Relaxed structures: amorphous SiO2/HfO2 with an oxide layer of 75% In and 25% Sc

Each slab has the added oxide between SiO2 below and HfO2 above. Learned potentials melted, quenched and relaxed it. DFT then relaxed only its middle, for up to 12 steps.

A slab (Hf24In6O108Sc2Si24), relaxed in r2SCAN:
164
Lattice="10.5 0 0 0 10.5 0 0 0 29" pbc="T T F"
O 3.55 8.438 5.239
O 6.117 7.909 5.301
O 0.806 8.001 5.434
O 8.722 7.001 5.472
O 2.307 5.9 5.68
O 5.354 0.035 5.898
O 6.654 5.325 5.941
Si 2.321 7.546 5.861
Si 4.986 8.916 5.926
Si 7.18 6.887 6.031
O 6.625 2.439 6.303
Si 10.06 7.42 6.338
Si 6.469 0.862 6.823
O 7.717 10.283 6.767
O 0.992 3.598 6.874
Si 6.401 3.985 6.884
Si 1.484 5.181 6.929
O 0.138 6.085 7.098
O 9.618 8.591 7.389
O 4.889 4.062 7.454
O 7.299 7.582 7.517
O 2.421 7.739 7.476
O 4.834 8.659 7.532
Si 8.091 9.01 7.754
O 7.447 4.266 8.083
Si 1.266 2.675 8.209
O 2.571 5.163 8.155
O 0.709 1.144 8.322
Si 3.432 8.661 8.326
O 2.777 10.134 8.319
O 6.251 1.048 8.448
O 2.889 2.609 8.4
Si 3.678 4.028 8.52
Si 1.496 0.046 9.215
O 7.83 9.585 9.244
O 0.75 3.465 9.525
O 0.486 9.322 9.568
Si 7.606 4.292 9.706
Si 6.718 0.182 9.75
O 3.484 7.962 9.773
O 4.19 4.578 9.913
O 7.872 5.881 9.99
O 8.838 3.427 10.299
O 5.415 9.917 10.345
O 6.373 3.626 10.529
O 1.986 0.622 10.658
Si 10.345 3.42 10.855
O 7.339 0.956 11.048
Si 8.01 6.985 11.143
O 9.408 7.793 11.116
Si 0.189 8.791 11.077
Si 5.001 4.177 11.242
Si 3.052 7.613 11.299
O 6.699 7.899 11.257
O 1.53 8.076 11.601
O 3.115 6.098 11.731
Si 5.594 9.007 11.693
O 0.266 2.172 11.821
O 0.183 4.699 11.787
Si 1.105 0.783 12.038
O 10.488 10.078 12.049
O 3.865 3.348 12.058
O 5.57 5.337 12.215
O 4.156 8.468 12.175
O 8.009 6.094 12.542
Sc 2.125 4.683 12.557
Si 6.951 0.9 12.65
O 6.166 9.979 12.867
O 5.982 2.117 13.176
O 2.069 0.765 13.338
Si 6.553 5.886 13.357
Sc 9.745 5.441 13.621
O 8.146 1.164 13.707
In 3.915 2.171 13.834
O 1.163 5.91 13.898
O 6.045 7.292 13.914
O 2.351 3.507 14.221
O 9.412 3.618 14.322
O 6.795 4.773 14.493
Hf 7.544 2.83 14.712
O 8.91 6.538 14.985
O 2.843 8.218 15.059
In 0.685 2.873 15.23
O 8.801 9.191 15.338
Hf 4.821 7.827 15.356
O 3.76 0.989 15.528
In 2.119 10.187 15.454
O 4.013 5.927 15.633
O 5.686 2.81 15.745
Hf 2.014 6.334 15.653
O 0.445 0.933 15.819
Si 9.251 7.769 15.898
O 0.418 7.744 16.15
O 0.822 4.666 16.363
O 5.082 9.483 16.439
O 8.232 2.219 16.534
In 9.046 0.267 16.57
In 5.752 4.901 16.646
Hf 5.332 1.08 16.892
O 6.024 7.09 16.88
O 7.04 0.002 17.488
O 7.765 4.878 17.454
O 8.801 7.71 17.498
O 2.046 9.462 17.522
O 2.104 6.54 17.73
O 2.541 3.115 17.79
Hf 6.358 8.671 18.04
Hf 0.619 8.011 18.181
O 5.856 2.692 18.305
Hf 0.981 4.311 18.313
O 10.056 10.011 18.423
O 4.171 0.983 18.536
Hf 7.823 3.013 18.514
O 4.704 4.951 18.541
O 10.107 2.781 18.695
O 10.334 6.072 18.884
Hf 8.349 6.198 18.996
O 4.58 8.495 19.008
Hf 3.908 3.155 19.139
In 3.599 6.571 19.241
Hf 3.044 9.961 19.164
O 7.325 7.851 19.635
Hf 10.056 0.95 19.721
O 8.074 1.313 19.658
O 1.74 0.962 19.804
O 7.598 4.539 19.845
O 2.368 4.635 19.796
O 1.942 8.211 19.772
O 3.534 2.909 21.404
O 8.783 2.906 21.403
O 3.535 6.398 21.403
O 8.783 6.403 21.402
O 3.537 9.899 21.398
O 8.789 9.901 21.402
O 1.004 2.902 21.593
O 6.254 2.903 21.597
O 1.005 6.401 21.594
O 6.255 6.401 21.599
O 1.009 9.902 21.601
O 6.26 9.9 21.591
Hf 2.121 1.153 21.883
Hf 7.372 1.153 21.879
Hf 2.124 4.652 21.885
Hf 7.373 4.652 21.885
Hf 2.124 8.15 21.881
Hf 7.376 8.151 21.884
Hf 4.786 2.901 22.99
Hf 10.035 2.902 22.988
Hf 4.786 6.4 22.991
Hf 10.037 6.401 22.988
Hf 4.789 9.899 22.983
Hf 10.036 9.9 22.99
O 5.931 1.149 23.404
O 0.68 1.153 23.412
O 3.489 1.154 23.354
O 8.737 1.155 23.355
O 0.684 4.649 23.411
O 5.935 4.648 23.415
O 3.49 4.659 23.363
O 8.741 4.659 23.361
O 0.686 8.149 23.411
O 3.493 8.152 23.353
O 5.936 8.153 23.411
O 8.743 8.153 23.36

A slab (Hf24In6O108Sc2Si24), relaxed in r2SCAN:
164
Lattice="10.5 0 0 0 10.5 0 0 0 29" pbc="T T F"
O 10.174 3.996 5.464
O 0.719 6.55 5.531
O 10.313 9.225 5.624
O 7.575 3.194 5.766
O 2.319 4.42 5.842
O 6.128 1.006 5.941
O 9.475 1.37 5.855
O 4.923 3.544 6.116
Si 0.816 5 6.096
Si 9.132 2.937 6.172
Si 0.765 8.012 6.235
O 2.261 8.677 6.295
Si 6.217 2.586 6.443
O 4.152 6.164 6.384
Si 10.264 0.127 6.508
O 5.412 8.695 6.518
Si 3.755 4.588 6.615
O 3.888 0.28 6.695
O 1.303 0.606 6.724
Si 5.433 10.312 6.836
Si 2.505 10.096 7.097
Si 4.936 7.294 7.261
O 0.504 5.069 7.694
O 6.242 6.45 7.708
O 9.269 3.171 7.776
O 0.287 7.834 7.779
O 9.679 10.195 7.971
O 6.409 2.52 8.068
O 8.171 8.088 8.129
O 3.454 4.271 8.179
O 6.099 10.469 8.319
Si 9.619 8.668 8.529
Si 9.75 4.507 8.561
O 4.032 7.667 8.565
O 8.523 5.543 8.688
Si 7.463 6.754 8.701
O 2.544 9.824 8.69
Si 6.594 1.3 9.129
O 8.161 1.427 9.565
Si 3.149 8.584 9.569
Si 3.543 3.801 9.719
O 0.251 1.482 9.993
O 2.831 2.292 10
O 9.845 3.832 10.04
O 9.922 8.595 10.092
Si 9.348 2.232 10.287
O 5.011 3.921 10.324
O 7.158 7.036 10.264
O 1.938 7.809 10.319
O 5.779 1.335 10.492
O 2.611 4.823 10.611
O 4.142 9.165 10.719
Si 1.558 1.786 10.893
Si 0.438 7.662 10.945
O 10.389 6.206 11.188
O 1.583 0.461 11.843
O 9.011 2.47 11.842
O 1.296 3.041 11.93
Si 7.293 6.67 11.873
O 7.958 5.148 12.024
Si 5.918 1.238 12.09
Si 2.328 4.341 12.131
Sc 5.515 4.446 12.136
O 5.784 6.342 12.332
Si 4.154 9.562 12.275
Hf 9.87 4.585 12.428
O 0.411 8.481 12.406
O 4.478 0.628 12.512
O 7.179 0.349 12.607
O 6.272 2.643 12.832
O 8.087 7.801 12.761
Si 1.337 9.765 12.905
O 3.661 4.057 12.986
O 2.798 9.122 12.999
O 1.383 5.233 13.062
O 5.19 8.777 13.242
Hf 8.158 2.001 13.711
O 9.731 3.21 14.035
In 7.273 9.28 14.107
O 9.633 5.619 14.211
O 3.612 6.71 14.164
In 10.01 7.609 14.293
O 0.733 9.973 14.366
Si 4.545 7.905 14.542
O 8.777 0.564 14.865
In 2.689 5.131 14.878
O 5.988 7.502 15.105
O 6.386 0.212 15.462
O 7.543 2.957 15.475
O 8.49 8.18 15.56
O 3.841 8.964 15.569
O 1.131 7.341 15.732
Hf 9.469 4.233 15.776
O 1.202 4.19 15.937
In 1.835 9.49 16.047
O 4.139 3.921 16.127
O 7.619 5.37 16.119
O 2.965 0.727 16.466
Sc 4.873 10.462 16.631
Hf 7.952 1.093 16.694
Hf 6.162 4.09 16.742
Hf 7.079 7.293 16.73
In 2.498 2.72 16.8
O 9.652 2.445 16.944
O 5.951 2.005 17.376
O 5.808 8.848 17.392
O 9.826 5.586 17.46
O 5.519 5.882 17.525
Hf 0.916 6.782 17.683
O 8.417 9.869 17.731
O 0.746 8.861 17.791
O 2.592 6.001 18.244
O 1.576 2.412 18.518
O 7.389 4.176 18.558
O 8.139 1.629 18.777
O 7.87 7.44 18.78
Hf 10.216 2.216 18.916
Hf 9.663 9.115 19.022
Hf 4.312 5.709 19.132
Hf 8.76 5.512 19.225
Hf 6.409 2.251 19.342
In 6.339 8.986 19.328
O 5.048 3.869 19.644
O 10.34 7.165 19.551
O 10.348 0.326 19.714
O 5.604 0.413 19.68
O 10.043 4.029 19.735
O 5.074 7.38 19.782
O 3.705 2.144 21.352
O 8.956 2.146 21.357
O 3.697 5.63 21.355
O 8.947 5.63 21.357
O 3.704 9.133 21.354
O 8.956 9.133 21.355
O 0.98 2.135 21.547
O 6.23 2.139 21.55
O 0.98 9.13 21.544
O 0.973 5.632 21.552
O 6.223 5.638 21.556
O 6.226 9.135 21.551
Hf 5.115 0.388 21.839
Hf 10.366 0.382 21.837
Hf 5.109 3.886 21.842
Hf 10.356 3.882 21.843
Hf 5.109 7.385 21.843
Hf 10.361 7.381 21.84
Hf 2.447 2.135 22.935
Hf 7.698 2.138 22.94
Hf 2.442 5.63 22.939
Hf 7.693 5.635 22.943
Hf 2.446 9.13 22.935
Hf 7.696 9.135 22.937
O 3.738 0.387 23.303
O 8.989 0.387 23.304
O 3.733 3.884 23.313
O 8.983 3.886 23.318
O 3.734 7.383 23.31
O 8.986 7.383 23.308
O 1.299 0.38 23.362
O 6.549 0.386 23.365
O 1.292 3.882 23.369
O 6.542 3.886 23.371
O 1.295 7.383 23.367
O 6.545 7.39 23.372

A slab (Hf24In6O108Sc2Si24), relaxed in r2SCAN:
164
Lattice="10.5 0 0 0 10.5 0 0 0 29" pbc="T T F"
O 3.506 0.895 5.224
O 6.03 0.002 5.351
O 0.724 1.404 5.375
O 8.492 1.073 5.452
O 3.828 8.836 5.663
Si 4.524 10.298 5.887
Si 2.151 1.126 6.107
Si 9.848 1.529 6.232
O 1.508 7.546 6.225
Si 7.138 0.727 6.297
O 4.62 3.964 6.336
O 7.426 4.479 6.28
O 1.972 4.996 6.433
O 9.909 5.659 6.515
O 9.697 3.078 6.638
Si 2.565 8.672 6.707
O 1.912 10.171 6.829
O 6.497 2.115 6.868
Si 6.124 3.7 6.939
Si 0.924 6.165 6.899
O 2.488 2.455 7.003
Si 3.104 3.962 7.004
Si 8.919 4.444 6.986
O 4.598 0.019 7.525
O 9.974 0.565 7.545
O 7.571 10.186 7.481
O 3.237 8.404 8.182
Si 8.942 10.105 8.363
O 6.092 4.233 8.483
O 3.309 4.565 8.469
O 0.801 6.593 8.468
O 8.658 4.427 8.605
O 9.435 8.549 8.597
Si 4.135 9.627 8.81
Si 0.074 7.708 9.433
O 3.075 0.11 9.495
Si 7.292 4.505 9.481
O 8.728 0.424 9.732
O 5.293 9.321 9.936
Si 2.981 4.143 10.027
O 7.362 5.989 10.123
O 0.916 8.846 10.247
O 3.219 2.565 10.356
O 1.55 4.602 10.597
O 9.889 6.83 10.615
O 7.164 3.479 10.717
Si 3.074 1.034 10.799
O 4.167 4.929 10.814
Si 8.513 6.291 11.212
Si 8.569 0.558 11.325
O 1.614 0.711 11.439
Si 5.564 9.952 11.455
O 7.032 0.134 11.624
Si 0.802 9.81 11.582
O 4.354 0.516 11.706
O 2.998 7.082 11.874
O 9.737 10.105 11.942
O 8.812 2.034 11.968
O 8.976 4.853 11.958
Si 8.005 3.443 12.112
Si 3.989 5.813 12.121
O 7.858 7.395 12.166
In 0.826 4.78 12.48
O 5.493 6.166 12.543
O 5.621 8.766 12.579
O 1.502 9.064 12.826
Si 6.428 7.414 12.947
Si 2.177 7.646 13.184
O 3.19 4.96 13.29
O 7.208 3.545 13.48
O 0.591 3.2 13.621
O 0.897 6.649 13.567
O 6.876 7.024 14.447
O 3.159 7.642 14.434
O 5.535 0.939 14.864
Si 3.318 4.745 14.928
O 3.245 3.132 15.076
In 6.895 4.801 15.117
In 7.437 0.994 15.363
In 10.483 3.038 15.483
O 4.614 5.533 15.501
O 8.938 4.41 15.718
O 8.46 9.576 15.713
In 0.833 7.081 15.795
O 9.334 1.422 15.908
O 2.007 5.218 15.851
Hf 4.506 2.052 16.099
Hf 7.567 7.864 16.195
O 5.966 3.324 16.291
Sc 3.969 7.602 16.307
O 9.412 6.905 16.393
O 5.665 8.694 16.35
O 2.103 8.518 16.551
O 7.115 5.942 16.989
Hf 9.339 10.473 17.456
O 3.979 0.713 17.594
O 7.237 0.81 17.559
O 0.726 0.858 17.602
O 0.36 3.53 17.609
Hf 9.152 5.046 17.641
O 3.813 3.32 17.861
Hf 2.177 4.699 18.021
In 5.666 4.704 18.069
O 3.544 6.147 18.073
O 7.539 8.706 18.092
O 0.139 8.967 18.084
O 7.663 3.729 18.185
O 0.719 6.085 18.204
O 3.959 8.787 18.185
Hf 2.102 9.836 18.154
Hf 5.723 9.909 18.165
O 9.195 1.034 19.192
O 8.932 6.317 19.236
Hf 0.429 2.174 19.32
Hf 7.509 2.237 19.425
O 5.782 6.358 19.38
O 5.692 1.044 19.52
Hf 3.974 2.067 19.517
Hf 0.148 7.582 19.53
O 2.209 1.046 19.599
Sc 4.074 7.416 19.635
Hf 7.396 7.475 19.716
O 2.06 3.69 19.798
O 2.042 8.51 19.831
O 5.596 3.514 19.895
O 9.319 3.387 19.968
O 5.72 8.853 19.952
O 9.102 8.705 20.072
O 0.409 0.104 21.537
O 3.904 0.102 21.541
O 7.408 0.103 21.542
O 0.41 5.353 21.533
O 3.896 5.354 21.533
O 7.4 5.353 21.529
O 0.41 2.827 21.735
O 3.907 2.826 21.733
O 7.412 2.828 21.73
O 0.404 8.079 21.728
O 3.903 8.078 21.734
O 7.405 8.077 21.725
Hf 2.158 3.944 22.021
Hf 5.657 3.943 22.015
Hf 9.161 3.942 22.017
Hf 2.153 9.195 22.021
Hf 5.655 9.195 22.025
Hf 9.156 9.195 22.021
Hf 0.41 1.356 23.125
Hf 3.909 1.357 23.124
Hf 7.41 1.36 23.124
Hf 0.404 6.609 23.118
Hf 3.901 6.605 23.118
Hf 7.402 6.607 23.113
O 2.156 0.064 23.496
O 5.658 0.065 23.497
O 9.163 0.064 23.494
O 5.661 2.507 23.544
O 2.154 5.315 23.495
O 5.651 5.314 23.484
O 9.154 5.317 23.485
O 2.15 7.757 23.548
O 5.655 7.754 23.546
O 9.151 7.757 23.545
O 2.16 2.507 23.551
O 9.159 2.507 23.551

A slab (Hf24In6O108Sc2Si24), relaxed in r2SCAN:
164
Lattice="10.5 0 0 0 10.5 0 0 0 29" pbc="T T F"
O 4.682 3.587 5.295
O 3.889 1.062 5.379
O 7.399 4.626 5.407
O 5.248 6.187 5.373
O 4.439 8.883 5.469
O 2.062 2.992 5.732
O 0.279 1.008 5.812
Si 5.783 4.693 5.79
Si 3.622 2.554 6.018
O 9.86 3.636 5.983
O 9.553 6.292 6.141
O 8.658 9.953 6.068
Si 5.192 7.603 6.167
Si 4.602 10.347 6.177
O 6.201 0.14 6.344
Si 0.587 2.57 6.304
Si 8.778 4.847 6.308
O 6.732 8.081 6.444
O 0.325 8.695 6.579
Si 10.162 10.208 6.609
Si 7.301 9.563 6.847
Si 10.303 7.266 7.233
O 5.727 4.439 7.383
O 4.367 7.405 7.538
O 3.867 2.398 7.638
O 4.069 10.345 7.722
O 1.017 6.368 7.849
O 0.714 2.523 7.92
O 8.222 4.952 7.854
O 10.142 0.188 8.163
O 7.586 9.566 8.45
Si 6.739 4.906 8.541
O 9.318 7.638 8.477
Si 4.22 1.172 8.664
Si 10.347 1.604 8.931
O 3.274 5.693 9.017
Si 4.479 6.776 9.011
O 5.977 6.192 9.107
O 9.062 2.544 9.348
Si 1.73 6.162 9.275
O 5.675 1.201 9.444
Si 8.358 8.479 9.43
O 6.779 3.861 9.729
O 3.185 1.229 9.896
O 1.756 7.563 10.124
O 4.308 7.801 10.248
O 1.135 5.015 10.262
O 0.468 1.24 10.391
Si 8.088 3.262 10.415
O 7.753 7.248 10.351
O 9.118 9.381 10.518
Si 6.092 1.199 11.025
O 8.757 4.603 11.236
Si 3.001 7.602 11.227
O 7.428 2.098 11.337
O 2.981 3.469 11.318
Si 3.275 1.904 11.376
Si 2.082 4.775 11.601
Si 8.307 6.335 11.592
O 6.4 10.239 11.632
O 3.048 6.057 11.808
O 4.83 1.779 11.903
Si 0.658 0.809 11.958
O 9.681 7.184 11.989
Si 9.553 8.831 11.988
O 2.213 1.132 12.312
O 0.351 9.739 12.303
O 2.906 8.602 12.428
O 7.266 6.166 12.745
O 10.169 1.685 12.911
O 1.165 4.59 12.899
O 8.345 9.178 13.01
In 9.77 3.763 13.088
Si 6.823 9.716 13.116
O 5.801 8.666 13.767
O 8.049 2.974 14.027
O 6.842 0.406 14.28
Sc 2.593 8.138 14.342
Sc 6.276 6.614 14.442
In 5.97 2.618 14.56
O 5.56 4.647 14.71
In 8.977 1.145 14.806
O 9.999 4.818 14.825
O 3.239 6.355 14.897
O 0.816 7.393 14.977
Hf 1.357 5.362 15.251
O 9.836 9.916 15.333
O 4.534 1.408 15.436
O 2.544 3.702 15.45
O 3.423 9.394 15.529
O 7.729 6.296 15.633
Hf 5.262 9.8 15.672
In 8.382 4.184 15.935
In 4.123 4.967 16.205
O 9.841 2.367 16.268
O 5.99 8.017 16.295
O 7.009 2.606 16.407
Hf 10.26 8.389 16.391
In 3.065 2.114 16.742
O 1.36 5.626 17.202
O 5.546 0.012 17.578
O 5.505 5.602 17.598
Hf 7.131 6.865 17.596
O 8.527 5.25 17.688
O 1.012 8.942 17.69
O 8.588 0.265 17.765
O 1.705 1.029 17.813
O 8.882 8.023 17.837
O 3.406 3.818 18.018
Hf 6.875 1.588 18.131
Hf 10.222 1.637 18.081
O 8.499 2.585 18.883
O 0.382 3.36 18.918
O 5.633 2.735 19.036
Hf 1.716 4.884 19.011
O 3.439 8.548 18.994
O 6.741 8.292 19.127
Hf 1.954 9.894 19.185
Hf 5.139 4.57 19.32
Hf 5.073 9.515 19.345
Hf 8.495 9.479 19.279
Hf 8.972 4.454 19.396
O 10.417 0.145 19.696
O 6.972 0.286 19.826
O 3.593 0.455 19.812
O 7.028 5.451 19.763
O 3.446 5.604 19.842
O 0.013 5.752 19.818
O 1.734 4.417 21.446
O 5.233 4.417 21.445
O 8.728 4.418 21.448
O 1.743 9.667 21.442
O 5.245 9.666 21.447
O 8.739 9.669 21.443
O 1.736 1.696 21.636
O 5.237 1.695 21.643
O 8.736 1.699 21.64
O 1.737 6.945 21.64
O 5.239 6.946 21.642
O 8.738 6.946 21.641
Hf 3.486 0.582 21.926
Hf 6.987 0.582 21.929
Hf 10.486 0.584 21.922
Hf 3.487 5.833 21.927
Hf 6.987 5.831 21.93
Hf 10.486 5.832 21.929
Hf 1.734 3.168 23.029
Hf 5.234 3.17 23.031
Hf 8.733 3.168 23.033
Hf 1.74 8.42 23.028
Hf 5.242 8.419 23.032
Hf 8.74 8.419 23.03
O 3.482 4.467 23.403
O 6.977 4.464 23.406
O 10.479 4.464 23.402
O 3.491 9.718 23.403
O 6.993 9.715 23.405
O 10.489 9.715 23.395
O 3.481 2.024 23.452
O 6.985 2.022 23.457
O 10.486 2.021 23.453
O 3.489 7.276 23.452
O 6.991 7.272 23.457
O 10.491 7.273 23.456

A slab (Hf24In6O108Sc2Si24), relaxed in r2SCAN:
164
Lattice="10.5 0 0 0 10.5 0 0 0 29" pbc="T T F"
O 6.951 3.549 5.329
O 6.337 0.711 5.399
O 4.456 2.57 5.699
O 8.089 6.135 5.654
O 9.718 8.455 5.711
Si 6.037 2.273 5.84
O 7.079 8.586 5.881
O 1.895 8.942 5.863
O 0.237 0.528 6.006
Si 8.378 7.651 6.246
O 2.039 2.406 6.336
Si 7.242 4.876 6.301
Si 0.393 9.435 6.305
Si 6.135 9.835 6.32
O 3.613 6.975 6.39
O 4.548 9.423 6.37
O 5.799 5.492 6.695
Si 3.227 8.515 6.718
O 9.952 2.892 6.827
Si 0.662 1.818 6.912
Si 3.451 2.865 6.955
O 3.433 4.455 7.237
Si 4.321 5.8 7.261
O 6.229 2.314 7.438
O 8.01 4.345 7.646
O 8.595 7.397 7.834
O 6.647 10.227 7.817
O 0.296 9.447 7.918
Si 8.977 3.139 8.109
O 2.76 8.645 8.292
Si 6.831 1.205 8.438
O 3.767 2.085 8.372
O 0.946 1.65 8.523
O 8.358 1.677 8.54
O 4.397 6.359 8.757
Si 1.286 8.733 8.979
O 0.512 7.299 9.156
Si 9.352 7.18 9.251
O 9.877 3.473 9.438
Si 0.81 2.734 9.727
O 5.968 1.385 9.782
Si 4.361 1.659 9.837
O 1.959 3.903 9.823
O 8.966 5.755 9.876
O 8.617 8.248 10.238
Si 4.522 6.82 10.315
O 3.693 0.303 10.363
O 1.469 9.47 10.373
O 6.08 7.237 10.666
O 3.685 8.124 10.73
O 4.135 2.894 10.861
Si 3.062 4.1 11.046
O 3.863 5.515 11.085
Si 2.948 9.541 11.069
O 0.788 2.018 11.175
Si 7.394 8.022 11.282
In 8.95 5.001 11.671
O 7.193 9.48 11.932
O 2.182 3.861 12.405
O 7.942 6.954 12.436
Si 0.91 2.831 12.602
O 2.775 9.678 12.618
O 10.028 3.701 12.788
O 7.525 4.679 13.214
Si 7.854 10.056 13.349
O 7.992 1.167 13.413
O 9.182 9.239 13.738
O 1.103 1.779 13.814
Si 7.411 6.217 13.864
Sc 8.019 2.962 14.235
In 2.602 0.245 14.257
O 5.968 6.646 14.342
O 4.59 1.119 14.378
O 6.637 9.608 14.368
O 4.12 4.104 15.045
O 8.578 6.432 14.97
Si 5.356 10.309 15.024
O 4.142 9.248 15.082
O 9.495 3.231 15.497
In 9.528 8.496 15.633
In 10.396 1.393 15.708
O 6.85 3.257 15.8
In 4.744 7.424 15.753
O 1.49 0.057 15.947
Sc 5.032 2.537 15.859
O 1.593 4.018 15.938
Si 3.031 4.782 15.962
In 10.116 5.137 15.985
O 2.967 6.426 16.004
O 0.402 7.039 16.135
O 8.957 10.462 16.243
O 5.867 0.387 16.441
O 3.436 4.528 17.547
O 5.712 8.167 17.492
O 8.534 5.28 17.631
O 8.333 8.448 17.627
O 3.021 1.672 17.734
O 3.042 8.768 17.676
Hf 7.412 10.375 17.698
O 0.428 1.794 17.783
O 5.438 2.478 17.786
O 5.934 5.293 17.811
Hf 1.718 7.173 17.813
O 8.094 1.738 17.919
O 0.514 8.848 17.852
Hf 7.168 3.55 17.977
O 0.77 5.186 17.984
Hf 1.891 10.452 18.059
Hf 1.866 3.337 18.19
Hf 7.187 6.844 18.238
O 3.408 6.784 19.134
Hf 4.496 8.651 19.188
Hf 4.473 1.665 19.318
Hf 4.526 5.068 19.301
Hf 9.625 1.701 19.366
Hf 9.812 5.208 19.385
Hf 9.734 8.681 19.378
O 5.911 10.393 19.366
O 8.628 10.364 19.44
O 8.644 3.542 19.497
O 3.378 10.397 19.531
O 3.322 3.39 19.688
O 8.629 6.916 19.673
O 0.69 7.049 19.709
O 0.655 0.039 19.767
O 0.626 3.409 19.817
O 5.997 3.547 19.83
O 5.911 7.016 19.811
O 4.782 1.719 21.437
O 10.033 1.719 21.43
O 4.782 5.219 21.438
O 10.033 5.22 21.432
O 4.783 8.718 21.437
O 10.034 8.718 21.433
O 2.06 1.714 21.632
O 7.308 1.714 21.633
O 2.06 5.214 21.631
O 7.309 5.215 21.632
O 2.062 8.714 21.629
O 7.311 8.713 21.633
Hf 0.948 3.464 21.915
Hf 6.197 3.464 21.921
Hf 0.948 6.964 21.915
Hf 6.197 6.964 21.921
Hf 0.948 10.464 21.916
Hf 6.197 10.463 21.922
Hf 3.533 1.713 23.022
Hf 8.785 1.714 23.016
Hf 3.532 5.213 23.021
Hf 8.784 5.214 23.017
Hf 3.533 8.712 23.02
Hf 8.785 8.712 23.019
O 2.388 3.465 23.443
O 4.829 3.466 23.395
O 7.64 3.464 23.443
O 10.08 3.465 23.387
O 2.387 6.964 23.442
O 4.828 6.967 23.395
O 7.639 6.963 23.446
O 10.081 6.967 23.39
O 2.388 10.464 23.444
O 4.829 10.466 23.394
O 7.64 10.463 23.445
O 10.08 10.468 23.389

A slab (Hf24In6O108Sc2Si24), relaxed in r2SCAN:
164
Lattice="10.5 0 0 0 10.5 0 0 0 29" pbc="T T F"
O 7.549 8.555 5.228
O 9.002 6.321 5.409
O 10.416 8.448 5.364
O 5.518 10.246 5.572
O 6.22 2.295 5.759
Si 8.935 7.883 5.769
O 3.552 1.296 5.869
O 8.865 1.651 5.952
O 2.024 6.709 6.021
O 2.268 9.375 5.981
O 0.997 1.225 6.097
Si 5.123 1.172 6.249
O 8.237 4.099 6.219
O 0.493 4.634 6.167
Si 1.264 8.144 6.268
Si 6.49 9.203 6.306
Si 9.44 5.14 6.437
Si 2.34 0.419 6.503
Si 7.66 2.62 6.471
Si 10.136 1.412 6.922
Si 1.809 5.321 6.888
O 3.163 4.462 7.19
O 5.609 8.139 7.162
O 8.773 8.165 7.377
O 7.305 10.165 7.355
O 9.89 0.076 7.801
O 0.75 8.021 7.817
O 5.156 1.197 7.887
O 9.471 5.821 7.915
O 10.246 2.674 7.951
O 2.434 0.303 8.113
O 7.465 2.416 8.075
Si 8.641 9.618 8.079
O 1.423 5.681 8.441
O 5.323 3.706 8.587
Si 4.047 4.688 8.582
O 4.529 6.225 8.593
Si 0.167 6.698 8.613
Si 5.025 7.752 8.638
Si 6.013 2.256 8.784
O 3.753 8.69 9.054
Si 2.965 10.043 9.425
Si 10.16 2.828 9.567
O 8.375 9.076 9.62
O 6.093 7.921 9.784
O 9.191 4.062 9.976
O 3.366 4.279 10.035
O 0.04 7.378 10.126
O 3.88 0.636 10.223
O 9.613 1.444 10.205
O 6.442 1.684 10.185
O 1.135 3.067 10.154
O 1.645 9.614 10.25
Si 7.51 7.959 10.534
O 7.922 6.319 10.587
Si 0.599 8.681 11.047
Si 2.347 3.572 11.086
Si 8.406 4.878 11.142
Si 9.582 0.84 11.709
Si 6.775 2.134 11.677
O 7.26 3.73 11.728
O 10.007 9.779 11.659
Si 4.01 0.982 11.815
O 2.909 2.236 11.974
O 7.356 8.496 12.01
O 8.046 1.276 12.249
O 1.315 8.019 12.337
O 5.376 1.74 12.384
O 1.896 4.409 12.38
O 9.364 5.014 12.444
O 3.76 10.082 12.514
O 10.449 1.783 12.721
In 0.769 5.871 13.397
In 9.125 3.196 13.555
Hf 2.687 8.908 13.775
Sc 1.67 2.51 13.931
In 6.587 8.518 13.874
O 1.883 0.472 14.248
O 2.098 7.021 14.519
O 4.527 8.221 14.507
O 0.314 3.907 14.578
O 7.029 10.427 14.662
O 10.179 6.479 15.07
O 7.538 7.396 15.237
O 4.454 0.466 15.265
O 8.14 3.203 15.27
Si 5.928 0.148 15.809
O 2.326 9.058 15.777
O 2.382 2.597 15.868
Hf 2.62 0.597 16.149
Sc 9.617 4.923 16.192
Hf 0.943 7.497 16.318
Hf 4.184 8.268 16.578
In 8.176 8.608 16.719
O 6.018 9.25 16.703
O 6.253 1.257 16.958
Hf 7.11 3.078 16.969
O 7.774 5.025 17.044
O 10.262 9 16.962
O 2.617 7.106 17.457
O 1.151 0.74 17.583
O 10.292 3.612 17.644
O 10.364 6.331 17.605
O 3.734 9.987 17.578
O 5.54 3.966 17.836
In 1.68 2.944 17.921
O 5.017 7.017 18.003
O 8.447 10.287 18.173
Hf 6.668 5.849 18.486
O 7.878 7.48 18.502
O 7.905 2.5 18.673
Hf 10.306 10.379 18.77
O 2.842 4.649 18.919
In 6.77 0.425 19.031
O 3.123 1.881 19.009
Hf 3.479 6.636 19.28
Hf 4.398 3.429 19.439
Hf 9.591 6.823 19.414
Hf 9.418 3.546 19.501
Hf 3.718 10.242 19.554
O 8.138 5.217 19.708
O 5.509 9.382 19.74
O 10.487 1.75 19.84
O 2.861 8.518 19.761
O 0.008 8.665 19.826
O 5.473 1.722 19.962
O 0.182 5.186 19.993
O 5.218 5.35 19.967
O 4.159 0.004 21.581
O 9.409 0.002 21.573
O 4.154 3.507 21.583
O 9.406 3.51 21.573
O 4.155 7.004 21.582
O 9.406 7.003 21.573
O 1.436 -0.001 21.772
O 6.683 0.002 21.774
O 1.433 3.499 21.775
O 6.68 3.503 21.778
O 1.433 6.999 21.777
O 6.682 7.002 21.778
Hf 0.323 1.748 22.057
Hf 5.571 1.751 22.067
Hf 0.32 5.249 22.06
Hf 5.568 5.253 22.068
Hf 0.323 8.748 22.058
Hf 5.572 8.752 22.066
Hf 8.16 0 23.158
Hf 2.904 3.498 23.167
Hf 8.158 3.502 23.16
Hf 2.905 6.998 23.167
Hf 8.159 7 23.162
Hf 2.906 10.498 23.164
O 4.201 1.752 23.538
O 9.453 1.754 23.527
O 4.199 5.253 23.541
O 9.452 5.254 23.534
O 4.201 8.751 23.538
O 9.454 8.75 23.529
O 1.759 1.747 23.588
O 7.014 1.751 23.588
O 1.758 5.247 23.59
O 7.011 5.252 23.591
O 1.759 8.75 23.588
O 7.013 8.753 23.589
